Relaxed structures from a DFT study of one In atom on free-standing monolayer 1H-MoTe2 with O in place of one Te of the upper face

They can include metastable forms and reference structures, such as a clean host or a free molecule. Learned potentials proposed many of the starting structures, and made any amorphous part.

A slab (InMo21OTe41, net moment 1 μB), relaxed in r2SCAN+rVV10:
64
Lattice="15.928 3.0653 0 -10.6187 12.2614 0 0 0 18" pbc="T T F"
Te 5.244 15.291 6.384
Te -1.781 3.034 6.706
Te 5.344 3.085 6.733
Te 12.364 3.074 6.698
Te 0.006 6.112 6.721
Te 3.552 6.137 6.742
Te 10.603 6.139 6.738
Te -5.32 9.204 6.722
Te -1.78 9.188 6.749
Te 1.768 9.18 6.749
Te 5.305 9.198 6.734
Te -0.013 12.248 6.712
Te 3.528 12.237 6.691
Te -3.531 12.264 6.731
Te 7.042 12.276 6.707
Te 1.82 3.02 6.762
Te 8.85 3.068 6.759
Te -3.546 6.117 6.751
Te 7.077 6.145 6.77
Te 8.83 9.214 6.759
Te -7.085 12.318 6.753
Mo 1.493 0.847 8.411
Mo 14.268 3.971 8.408
Mo 5.252 13.437 8.406
Mo 5.374 1.074 8.537
Mo -0.012 4.057 8.495
Mo 3.62 4.115 8.544
Mo 10.636 4.103 8.532
Mo -1.759 7.129 8.531
Mo 1.768 7.126 8.538
Mo 12.385 7.112 8.528
Mo -5.316 7.17 8.536
Mo -7.109 10.222 8.496
Mo -3.563 10.227 8.533
Mo 0.002 10.225 8.529
Mo 3.552 10.225 8.527
Mo 7.034 10.253 8.533
Mo -1.755 13.263 8.536
Mo 1.772 13.282 8.484
Mo 7.089 4.095 8.558
Mo 5.296 7.182 8.554
Mo 8.854 7.167 8.553
O 5.204 15.267 9.421
Te 1.751 2.946 10.228
Te -7.178 12.298 10.232
Te -1.725 2.945 10.27
Te 8.88 3.059 10.329
Te 12.479 3.06 10.271
Te -3.539 6.109 10.317
Te -0.001 6.079 10.32
Te 7.078 6.15 10.344
Te 10.625 6.13 10.344
Te -5.348 9.221 10.32
Te -1.777 9.188 10.314
Te 1.771 9.195 10.318
Te 5.298 9.224 10.349
Te 8.826 9.237 10.327
Te -3.531 12.26 10.342
Te 0.029 12.267 10.32
Te 3.573 12.338 10.273
Te 6.991 12.376 10.271
Te 5.335 3.072 10.368
Te 3.536 6.132 10.353
In 0.285 0.165 11.616

A slab (InMo21OTe41, net moment 1 μB), relaxed in r2SCAN+rVV10:
64
Lattice="15.928 3.0653 0 -10.6187 12.2614 0 0 0 18" pbc="T T F"
Te 5.345 15.274 6.383
Te 1.746 3.013 6.708
Te 5.282 3.048 6.735
Te 8.808 3.06 6.743
Te -3.577 6.123 6.733
Te -0.032 6.104 6.723
Te 10.552 6.138 6.734
Te -5.321 9.179 6.714
Te 5.28 9.165 6.74
Te 7.056 12.221 6.698
Te -7.08 12.251 6.693
Te -0.017 12.262 6.723
Te 3.542 12.253 6.707
Te -1.848 3.017 6.756
Te 12.372 3.119 6.763
Te 3.504 6.093 6.761
Te 7.039 6.11 6.773
Te -1.788 9.177 6.751
Te 1.754 9.184 6.752
Te 8.816 9.183 6.76
Te -3.554 12.255 6.752
Mo 1.637 0.883 8.406
Mo 14.419 3.917 8.411
Mo 5.328 13.42 8.407
Mo 5.268 1.016 8.529
Mo -0.019 4.046 8.496
Mo 3.503 4.018 8.534
Mo 10.525 4.133 8.545
Mo -1.796 7.113 8.534
Mo 1.728 7.124 8.538
Mo -5.33 7.163 8.538
Mo 12.277 7.169 8.539
Mo -7.109 10.207 8.486
Mo -3.576 10.202 8.532
Mo -0.015 10.225 8.533
Mo 3.546 10.222 8.529
Mo 7.027 10.212 8.534
Mo -1.774 13.282 8.54
Mo 1.772 13.275 8.496
Mo 7.032 4.047 8.556
Mo 5.264 7.138 8.555
Mo 8.809 7.146 8.561
O -10.542 12.185 9.42
Te -1.783 2.945 10.231
Te 12.471 3.095 10.229
Te 1.685 2.918 10.271
Te -3.573 6.125 10.344
Te -0.032 6.07 10.321
Te 3.486 6.078 10.329
Te 7.034 6.108 10.345
Te -5.359 9.206 10.323
Te -1.789 9.179 10.316
Te 1.758 9.194 10.318
Te 5.276 9.189 10.346
Te 8.809 9.214 10.332
Te -7.192 12.24 10.275
Te -3.568 12.25 10.32
Te 0.016 12.273 10.322
Te 3.592 12.347 10.27
Te 7.01 12.329 10.274
Te 5.262 3.029 10.352
Te 8.821 3.049 10.355
Te 10.569 6.136 10.372
In 15.611 3.204 11.617

A slab (InMo21OTe41, net moment 1 μB), relaxed in r2SCAN+rVV10:
64
Lattice="15.928 3.0653 0 -10.6187 12.2614 0 0 0 18" pbc="T T F"
In 5.306 12.962 5.969
Te -0.002 0.129 7.953
Te 12.405 3.1 8.348
Te -7.093 12.298 8.349
Te -1.801 3.092 8.353
Te 1.794 3.086 8.358
Te 5.327 3.073 8.398
Te 8.865 3.063 8.42
Te -3.558 6.143 8.414
Te -0.014 6.137 8.373
Te 3.532 6.118 8.421
Te 7.09 6.113 8.439
Te 10.614 6.133 8.392
Te 5.307 9.123 8.378
Te -5.315 9.2 8.378
Te -1.768 9.203 8.418
Te 1.758 9.165 8.39
Te 8.852 9.167 8.401
Te 3.567 12.212 8.438
Te 7.038 12.217 8.444
Te -3.547 12.266 8.41
Te -0.004 12.263 8.378
Mo 1.597 0.966 10.046
Mo 14.328 4.038 10.045
Mo 5.299 13.645 10.023
Mo -0.007 4.076 10.142
Mo -7.087 10.259 10.141
Mo 1.771 13.321 10.141
Mo 5.276 1.04 10.182
Mo 3.547 4.06 10.193
Mo 7.088 4.063 10.217
Mo 10.666 4.104 10.186
Mo -1.765 7.14 10.196
Mo 1.735 7.135 10.2
Mo 5.3 7.134 10.218
Mo 8.88 7.145 10.217
Mo 12.374 7.139 10.187
Mo -5.342 7.173 10.199
Mo 3.558 10.098 10.191
Mo 7.05 10.104 10.196
Mo -3.564 10.216 10.195
Mo 0.028 10.235 10.194
Mo -1.754 13.271 10.2
O -0.003 0.109 10.994
Te 3.649 12.335 11.847
Te 6.955 12.345 11.847
Te -1.728 2.972 11.921
Te 1.716 2.962 11.921
Te 12.548 3.091 11.915
Te -7.228 12.291 11.914
Te 5.301 3.047 12.007
Te 8.9 3.057 11.991
Te -3.55 6.128 11.981
Te -0.016 6.083 11.987
Te 3.511 6.095 11.995
Te 7.09 6.114 12.004
Te 10.646 6.117 12.012
Te -5.367 9.23 11.982
Te -1.768 9.204 11.976
Te 1.767 9.181 12.005
Te 5.301 9.163 12.031
Te 8.842 9.198 12.014
Te -3.565 12.267 11.981
Te 0.053 12.287 11.981

A slab (InMo21OTe41, net moment 1 μB), relaxed in r2SCAN+rVV10:
64
Lattice="15.928 3.0653 0 -10.6187 12.2614 0 0 0 18" pbc="T T F"
In -7.111 10.358 6.039
Te 15.826 3.055 7.923
Te -1.802 3.044 8.304
Te 1.782 3.053 8.349
Te 5.334 3.108 8.34
Te 12.343 3.083 8.296
Te -0.012 6.131 8.329
Te 3.528 6.148 8.341
Te 10.591 6.141 8.341
Te -5.288 9.193 8.327
Te 5.288 9.187 8.336
Te 8.825 9.197 8.339
Te -3.514 12.278 8.311
Te -0.013 12.258 8.316
Te 3.505 12.255 8.291
Te 6.977 12.267 8.318
Te 8.844 3.073 8.358
Te -3.551 6.117 8.353
Te 7.062 6.142 8.381
Te -1.771 9.202 8.355
Te 1.763 9.194 8.358
Te -7.107 12.395 8.37
Mo 1.421 0.866 9.989
Mo 14.262 3.97 9.995
Mo -7.122 10.242 10.046
Mo 5.219 13.499 9.994
Mo 5.401 1.067 10.13
Mo -0.034 4.069 10.095
Mo 3.585 4.125 10.138
Mo 10.619 4.107 10.135
Mo -1.778 7.147 10.137
Mo 1.755 7.139 10.146
Mo 12.37 7.121 10.13
Mo -5.34 7.162 10.131
Mo -0.002 10.241 10.139
Mo 3.551 10.243 10.127
Mo 7.045 10.231 10.122
Mo -3.559 10.256 10.129
Mo -1.756 13.271 10.138
Mo 1.761 13.296 10.089
Mo 7.087 4.088 10.163
Mo 5.271 7.178 10.158
Mo 8.844 7.175 10.153
O 5.181 15.29 10.971
Te 1.725 2.934 11.823
Te -7.214 12.328 11.787
Te 6.972 12.398 11.825
Te -1.742 2.935 11.863
Te 8.874 3.06 11.94
Te 12.477 3.079 11.874
Te -3.557 6.117 11.92
Te -0.018 6.084 11.925
Te 7.065 6.149 11.943
Te 10.615 6.135 11.947
Te -5.38 9.246 11.888
Te -1.787 9.206 11.92
Te 1.772 9.212 11.924
Te 5.296 9.232 11.945
Te 8.817 9.241 11.935
Te 0.029 12.283 11.931
Te 3.578 12.366 11.875
Te 5.307 3.075 11.956
Te 3.514 6.13 11.961
Te -3.532 12.269 11.954

A slab (InMo21OTe41, net moment 1 μB), relaxed in r2SCAN+rVV10:
64
Lattice="15.928 3.0653 0 -10.6187 12.2614 0 0 0 18" pbc="T T F"
In 1.818 13.441 6.037
Te -10.512 12.254 7.923
Te 1.801 3.042 8.304
Te -1.78 3.065 8.344
Te 5.32 3.08 8.335
Te 8.827 3.094 8.318
Te 0.017 6.13 8.324
Te -3.526 6.159 8.33
Te 10.596 6.184 8.341
Te -5.264 9.211 8.32
Te 1.801 9.192 8.332
Te 5.335 9.182 8.34
Te -7.026 12.28 8.29
Te -3.52 12.285 8.35
Te -0.009 12.271 8.324
Te 3.648 12.267 8.314
Te 7.124 12.262 8.295
Te 12.427 3.21 8.375
Te 3.55 6.122 8.362
Te 7.082 6.141 8.374
Te -1.741 9.195 8.355
Te 8.866 9.221 8.367
Mo 1.674 0.9 9.993
Mo 14.517 3.947 9.989
Mo 1.825 13.315 10.045
Mo 5.401 13.503 9.993
Mo 5.316 1.048 10.129
Mo -3.582 4.144 10.133
Mo 0.035 4.073 10.093
Mo 3.546 4.053 10.134
Mo 10.534 4.142 10.134
Mo -1.747 7.138 10.138
Mo -5.273 7.195 10.144
Mo 1.772 7.155 10.137
Mo -7.051 10.241 10.089
Mo -3.518 10.239 10.135
Mo 0.051 10.238 10.126
Mo 3.578 10.227 10.118
Mo 7.07 10.254 10.131
Mo -1.741 13.329 10.132
Mo 7.074 4.076 10.152
Mo 5.31 7.163 10.157
Mo 8.849 7.178 10.162
O -10.486 12.228 10.97
Te -1.728 2.949 11.822
Te 12.537 3.142 11.785
Te 3.651 12.395 11.826
Te 1.734 2.926 11.863
Te 0.018 6.087 11.924
Te 3.527 6.106 11.933
Te 7.079 6.135 11.948
Te -5.306 9.241 11.927
Te -1.729 9.209 11.915
Te 1.808 9.222 11.924
Te 5.319 9.226 11.941
Te 8.854 9.251 11.931
Te -7.153 12.279 11.874
Te -3.52 12.287 11.922
Te 0.085 12.32 11.888
Te 7.048 12.379 11.873
Te 5.301 3.06 11.951
Te 8.859 3.078 11.963
Te -3.518 6.151 11.952
Te 10.628 6.16 11.954

A slab (InMo21OTe41, net moment 1 μB), relaxed in r2SCAN+rVV10:
64
Lattice="15.928 3.0653 0 -10.6187 12.2614 0 0 0 18" pbc="T T F"
Te -10.503 12.186 6.499
Te -3.498 6.244 6.749
Te -7.019 12.232 6.738
Te 8.732 2.989 6.756
Te 12.343 2.968 6.843
Te 5.276 3.055 6.843
Te 0.041 6.232 6.803
Te 8.903 9.137 6.833
Te -5.282 9.173 6.804
Te -1.736 9.213 6.84
Te 5.342 9.173 6.848
Te -3.553 12.233 6.839
Te -0.039 12.241 6.823
Te 7.128 12.196 6.773
Te 1.724 2.984 6.892
Te -1.679 3.147 6.863
Te 3.543 6.113 6.866
Te 7.112 6.101 6.869
Te 1.827 9.241 6.869
Te 3.599 12.309 6.852
Te 10.76 6.041 6.964
Mo 1.767 0.759 8.523
Mo 5.463 13.373 8.526
Mo 3.529 4.049 8.644
Mo -5.272 7.142 8.626
Mo -1.75 7.179 8.646
Mo -7.052 10.211 8.57
Mo -3.536 10.192 8.625
Mo 0.008 10.24 8.646
Mo 7.14 10.181 8.622
Mo 3.621 10.255 8.641
Mo -5.331 13.261 8.622
Mo -1.807 13.275 8.646
Mo 10.392 3.807 8.656
Mo 7.071 4.035 8.65
Mo 0.04 4.296 8.653
Mo -3.412 4.41 8.655
Mo 12.778 4.882 8.671
Mo 5.328 7.129 8.652
Mo 8.897 7.122 8.651
Mo 1.788 7.187 8.654
Mo 1.701 13.185 8.65
O -10.338 12.093 9.482
Te 1.696 2.89 10.341
Te 5.267 3.03 10.441
Te 3.542 6.103 10.438
Te 7.112 6.102 10.434
Te 10.749 6.053 10.351
Te -5.327 9.198 10.405
Te -1.754 9.222 10.437
Te 5.357 9.192 10.435
Te 8.895 9.167 10.434
Te 1.833 9.256 10.429
Te -7.099 12.202 10.422
Te -3.579 12.225 10.425
Te 7.113 12.275 10.387
Te 3.663 12.381 10.384
Te 12.322 2.949 10.501
Te 8.716 2.976 10.547
Te -1.684 3.192 10.484
Te 0.039 6.244 10.501
Te -3.521 6.274 10.533
Te -0.048 12.235 10.472
In 15.513 3.285 11.501

A slab (InMo21OTe41, net moment 1 μB), relaxed in r2SCAN+rVV10:
64
Lattice="15.928 3.0653 0 -10.6187 12.2614 0 0 0 18" pbc="T T F"
Te -10.289 12.066 6.902
Te -6.923 12.212 7.238
Te 8.655 2.982 7.303
Te 12.147 2.999 7.34
Te -3.503 6.309 7.283
Te -5.248 9.178 7.332
Te 7.207 12.113 7.255
Te 3.61 12.247 7.34
Te 1.729 2.983 7.396
Te 5.253 3.053 7.382
Te -1.742 3.241 7.417
Te 3.531 6.106 7.4
Te 7.089 6.097 7.414
Te 0.029 6.23 7.357
Te 5.349 9.148 7.388
Te 8.914 9.128 7.366
Te -1.71 9.243 7.367
Te 1.827 9.223 7.389
Te -3.529 12.224 7.36
Te -0.012 12.263 7.383
Te 10.701 6.096 7.49
Mo 1.884 0.747 9.023
Mo 5.553 13.239 9.009
In 14.598 3.283 9.142
Mo -7.035 10.199 9.082
Mo 10.278 3.857 9.207
Mo 3.498 4.039 9.178
Mo 7.021 4.034 9.199
Mo 0.062 4.251 9.182
Mo -3.472 4.5 9.202
Mo 12.632 4.985 9.216
Mo 5.312 7.112 9.194
Mo 8.861 7.141 9.202
Mo -5.283 7.167 9.165
Mo -1.763 7.235 9.184
Mo 1.79 7.188 9.19
Mo -3.511 10.206 9.163
Mo 0.037 10.241 9.18
Mo 3.615 10.24 9.165
Mo 7.165 10.164 9.155
Mo -5.303 13.243 9.156
Mo 1.792 13.209 9.164
Mo -1.834 13.273 9.187
O -10.103 11.973 10.048
Te 1.692 2.841 10.865
Te 10.695 6.104 10.93
Te -5.317 9.219 10.938
Te -7.062 12.183 10.949
Te 7.155 12.244 10.922
Te 3.717 12.348 10.896
Te 5.228 3.016 10.98
Te 12.172 2.97 11.032
Te -1.732 3.263 10.982
Te 3.522 6.089 10.98
Te 7.08 6.101 10.987
Te 0.027 6.23 11.015
Te 1.842 9.249 10.972
Te 5.359 9.185 10.959
Te 8.895 9.178 10.986
Te -1.726 9.256 10.984
Te -3.568 12.217 10.98
Te 0.002 12.264 10.972
Te 8.648 2.965 11.098
Te -3.526 6.343 11.086

A slab (InMo21OTe41, net moment 1 μB), relaxed in r2SCAN+rVV10:
64
Lattice="15.928 3.0653 0 -10.6187 12.2614 0 0 0 18" pbc="T T F"
Te 5.256 15.261 5.619
In 5.288 15.318 8.171
Te -1.744 3.019 8.742
Te 1.736 2.989 8.765
Te 5.31 3.061 8.781
Te 8.878 3.076 8.79
Te 12.478 3.106 8.78
Te -3.539 6.12 8.79
Te 0.003 6.115 8.782
Te 3.531 6.105 8.792
Te 7.08 6.13 8.792
Te 10.621 6.142 8.784
Te -5.328 9.204 8.78
Te -1.769 9.2 8.786
Te 1.786 9.211 8.79
Te 5.306 9.191 8.787
Te 8.83 9.215 8.791
Te -7.162 12.269 8.762
Te -3.558 12.269 8.786
Te 0.016 12.278 8.774
Te 3.606 12.317 8.776
Te 7.036 12.308 8.75
Mo 1.506 0.87 10.494
Mo 14.408 4.02 10.518
Mo 5.352 13.53 10.522
Mo 5.259 1.022 10.572
Mo -0.01 4.034 10.558
Mo 3.516 4.036 10.574
Mo 7.088 4.082 10.584
Mo 10.666 4.108 10.578
Mo -1.768 7.145 10.576
Mo 1.771 7.148 10.579
Mo 5.303 7.14 10.587
Mo 12.414 7.119 10.575
Mo -5.32 7.155 10.58
Mo 8.846 7.166 10.587
Mo -7.133 10.237 10.556
Mo -3.553 10.223 10.574
Mo 0.009 10.233 10.575
Mo 3.568 10.249 10.578
Mo 7.051 10.257 10.578
Mo -1.764 13.29 10.576
Mo 1.812 13.312 10.55
O 5.298 15.323 11.504
Te 1.714 2.924 12.328
Te 12.527 3.089 12.336
Te -7.223 12.279 12.328
Te 3.614 12.367 12.344
Te -1.731 2.959 12.358
Te 5.299 3.05 12.37
Te 8.888 3.071 12.37
Te -3.535 6.114 12.366
Te 0 6.096 12.359
Te 3.523 6.092 12.371
Te 7.081 6.127 12.381
Te 10.634 6.136 12.375
Te -5.344 9.217 12.359
Te -1.769 9.202 12.366
Te 1.786 9.216 12.365
Te 5.303 9.204 12.375
Te 8.827 9.224 12.375
Te -3.563 12.271 12.361
Te 0.036 12.289 12.357
Te 6.995 12.354 12.355

A slab (InMo21OTe41, net moment 1 μB), relaxed in r2SCAN+rVV10:
64
Lattice="15.928 3.0653 0 -10.6187 12.2614 0 0 0 18" pbc="T T F"
Te -10.361 12.216 6.908
Te -6.819 12.119 7.077
Te 11.948 2.92 7.162
Te -0.004 6.288 7.231
Te 1.715 3.03 7.295
Te 8.653 3.024 7.292
Te 5.236 3.054 7.291
Te -1.817 3.19 7.316
Te -3.548 6.144 7.287
Te 3.491 6.149 7.332
Te 7.013 6.134 7.345
Te -5.271 9.099 7.28
Te -1.797 9.172 7.317
Te 1.782 9.249 7.349
Te 5.279 9.215 7.338
Te 8.827 9.166 7.336
Te -3.522 12.213 7.309
Te -0.103 12.161 7.285
Te 7.105 12.221 7.266
Te 10.573 6.096 7.372
Te 3.562 12.344 7.365
Mo 2.106 0.706 8.893
Mo -0.173 1.782 8.935
Mo -7.013 10.186 9.035
Mo 5.487 13.469 9.019
In 13.844 3.106 9.129
Mo 10.342 4.01 9.131
Mo 3.499 4.071 9.092
Mo 6.954 4.057 9.124
Mo -3.608 4.193 9.128
Mo -0.049 4.409 9.091
Mo -5.302 7.111 9.125
Mo -1.784 7.148 9.128
Mo 8.789 7.14 9.139
Mo 1.733 7.191 9.132
Mo 5.25 7.167 9.135
Mo -3.569 10.173 9.107
Mo -0.057 10.183 9.134
Mo 7.069 10.228 9.116
Mo 3.552 10.28 9.136
Mo -5.328 13.24 9.068
Mo 1.558 13.159 9.121
Mo -1.818 13.251 9.125
O -10.118 12.245 9.923
Te 1.657 2.903 10.747
Te -1.765 3.035 10.807
Te 3.623 12.43 10.84
Te 5.196 3.013 10.903
Te 3.482 6.106 10.91
Te 7.008 6.122 10.924
Te 10.582 6.097 10.896
Te -5.332 9.154 10.901
Te -1.819 9.177 10.931
Te 1.78 9.249 10.925
Te 5.293 9.23 10.927
Te 8.818 9.192 10.923
Te -7.02 12.159 10.921
Te -3.588 12.222 10.897
Te 7.091 12.336 10.874
Te 8.644 3.016 10.965
Te -3.545 6.142 10.972
Te -0.01 6.243 11.008
Te -0.108 12.169 10.97
Te 11.95 2.922 11.092

A slab (InMo21OTe41, net moment 1 μB), relaxed in r2SCAN+rVV10:
64
Lattice="15.928 3.0653 0 -10.6187 12.2614 0 0 0 18" pbc="T T F"
Te -10.054 12.018 6.618
Te 11.705 2.937 6.809
Te 3.601 12.11 7.166
Te -0.133 12.145 7.273
Te 7.204 12.082 7.257
Te -6.909 12.227 7.268
Te 8.602 3.059 7.392
Te -0.018 6.214 7.448
Te -5.257 9.133 7.381
Te 5.323 9.095 7.398
Te 8.873 9.128 7.426
Te -1.797 9.175 7.438
Te 1.744 9.166 7.418
Te -3.571 12.243 7.424
Te 1.627 3.071 7.547
Te 5.193 3.076 7.475
Te -3.5 6.117 7.518
Te 3.482 6.073 7.512
Te 7.033 6.101 7.503
Te 10.626 6.192 7.459
Te -1.741 3.076 7.638
In 14.115 3.016 7.837
Mo 1.741 13.214 8.87
Mo 5.433 13.304 8.855
Mo 1.803 0.746 8.998
Mo 10.475 4.081 9.089
Mo -7.069 10.191 9.097
Mo 3.572 10.228 9.121
Mo 5.272 1.013 9.226
Mo -5.333 7.149 9.236
Mo -3.561 10.209 9.222
Mo -0.024 10.243 9.196
Mo 7.086 10.165 9.181
Mo -1.775 13.28 9.169
Mo 3.452 4.02 9.303
Mo 6.971 4.048 9.29
Mo 5.26 7.132 9.273
Mo 8.834 7.139 9.268
Mo -1.74 7.21 9.303
Mo 1.738 7.185 9.276
Mo -3.548 4.11 9.351
Mo -0.105 4.361 9.369
Mo -0.821 1.609 9.718
O -10.456 12.126 9.807
Te 12.698 3.232 10.499
Te 3.613 12.437 10.71
Te 7.002 12.323 10.842
Te 1.542 2.807 10.946
Te 0.12 12.371 10.883
Te 8.852 3.041 10.991
Te 10.581 6.035 11.03
Te -5.37 9.218 10.986
Te 5.278 9.236 10.994
Te 8.816 9.2 11.037
Te -1.77 9.289 11.05
Te 1.809 9.309 10.985
Te -7.167 12.188 10.955
Te -3.54 12.274 10.996
Te 5.216 3.006 11.096
Te 3.481 6.099 11.074
Te 7.035 6.117 11.067
Te -3.58 6.223 11.077
Te 0.021 6.321 11.188
Te -1.827 3.402 11.382

A slab (InMo21OTe41, net moment 1 μB), relaxed in r2SCAN+rVV10:
64
Lattice="15.928 3.0653 0 -10.6187 12.2614 0 0 0 18" pbc="T T F"
Te 15.247 3.439 5.712
In -10.244 12.019 7.955
Te 8.723 2.982 8.502
Te 12.306 2.973 8.524
Te -1.722 3.176 8.537
Te -3.506 6.257 8.503
Te -7.045 12.205 8.532
Te 7.146 12.21 8.541
Te 1.7 2.908 8.638
Te 5.268 3.047 8.588
Te 3.53 6.087 8.613
Te 7.105 6.098 8.605
Te 0.036 6.204 8.578
Te 8.901 9.139 8.586
Te -5.279 9.176 8.571
Te -1.729 9.221 8.595
Te 5.332 9.169 8.592
Te 1.835 9.25 8.61
Te -3.551 12.226 8.581
Te -0.033 12.244 8.57
Te 3.648 12.382 8.637
Te 10.746 6.047 8.699
Mo 1.687 0.716 10.355
Mo 10.393 3.804 10.4
Mo 3.499 4.009 10.389
Mo 7.063 4.038 10.391
Mo 0.03 4.199 10.385
Mo -3.412 4.405 10.4
Mo 12.779 4.873 10.362
Mo -5.274 7.146 10.386
Mo 5.323 7.115 10.391
Mo 8.883 7.118 10.395
Mo -1.763 7.189 10.394
Mo 1.793 7.191 10.397
Mo -7.052 10.191 10.354
Mo -3.531 10.2 10.385
Mo 0.024 10.245 10.395
Mo 7.127 10.179 10.367
Mo 3.627 10.271 10.39
Mo 1.707 13.222 10.384
Mo -5.32 13.254 10.368
Mo -1.815 13.267 10.392
Mo 5.528 13.479 10.355
O -10.397 12.117 11.243
Te 1.677 2.879 12.13
Te 10.744 6.048 12.083
Te 3.661 12.417 12.132
Te 5.261 3.027 12.177
Te 12.33 2.979 12.214
Te -1.717 3.154 12.202
Te 3.532 6.079 12.173
Te 7.102 6.098 12.181
Te 0.034 6.195 12.207
Te -5.306 9.191 12.177
Te -1.737 9.226 12.19
Te 5.344 9.182 12.172
Te 8.886 9.159 12.182
Te 1.843 9.257 12.177
Te -7.102 12.222 12.16
Te -3.573 12.228 12.186
Te -0.028 12.253 12.209
Te 7.101 12.253 12.151
Te 8.715 2.978 12.288
Te -3.515 6.268 12.284

A slab (InMo21OTe41, net moment 1 μB), relaxed in r2SCAN+rVV10:
64
Lattice="15.928 3.0653 0 -10.6187 12.2614 0 0 0 18" pbc="T T F"
Te -10.443 12.058 6.416
Te -1.91 3.286 6.709
Te -6.916 12.157 6.704
Te -0.028 6.273 6.784
Te 7.111 12.155 6.847
Te 1.602 2.939 6.861
Te 5.251 3.042 6.878
Te 3.468 6.095 6.902
Te 7.017 6.097 6.948
Te 10.542 6.077 6.923
Te -3.578 6.176 6.896
Te 8.825 9.144 6.927
Te -5.276 9.157 6.865
Te 5.26 9.174 6.913
Te -1.771 9.261 6.906
Te -3.502 12.291 6.943
Te 8.887 3.091 7.006
Te 1.765 9.244 6.955
Te 3.502 12.334 6.964
Te 0.044 12.358 6.98
Te 12.765 3.314 7.417
Mo -0.504 1.631 8.319
Mo 1.875 0.653 8.465
Mo 3.438 4.007 8.648
Mo -0.189 4.308 8.587
Mo -7.055 10.195 8.624
Mo 5.426 13.35 8.576
Mo 6.98 4.036 8.727
Mo 1.705 7.133 8.696
Mo 5.225 7.133 8.716
Mo 8.802 7.122 8.739
Mo -5.332 7.166 8.7
Mo -1.763 7.192 8.68
Mo 12.237 7.185 8.679
Mo -3.57 10.216 8.701
Mo 7.041 10.174 8.702
Mo -0.029 10.264 8.733
Mo 3.569 10.252 8.733
Mo -5.389 13.259 8.668
Mo 10.583 4.171 8.848
Mo -1.76 13.299 8.776
Mo 1.757 13.297 8.865
O -10.476 12.173 9.425
Te 1.506 2.836 10.218
Te -1.884 2.9 10.305
Te 7.082 12.288 10.444
Te 5.167 3.017 10.487
Te 3.441 6.039 10.472
Te -3.549 6.149 10.478
Te 6.995 6.096 10.508
Te -0.057 6.156 10.529
Te -5.339 9.193 10.489
Te -1.803 9.213 10.505
Te 1.761 9.204 10.489
Te 5.285 9.167 10.526
Te 8.817 9.196 10.504
Te -7.141 12.182 10.482
Te -3.603 12.268 10.493
Te 3.646 12.349 10.517
Te 8.763 3.084 10.569
Te 10.559 6.19 10.588
Te -0.039 12.247 10.604
Te 12.201 2.996 10.829
In 15.286 3.089 11.584
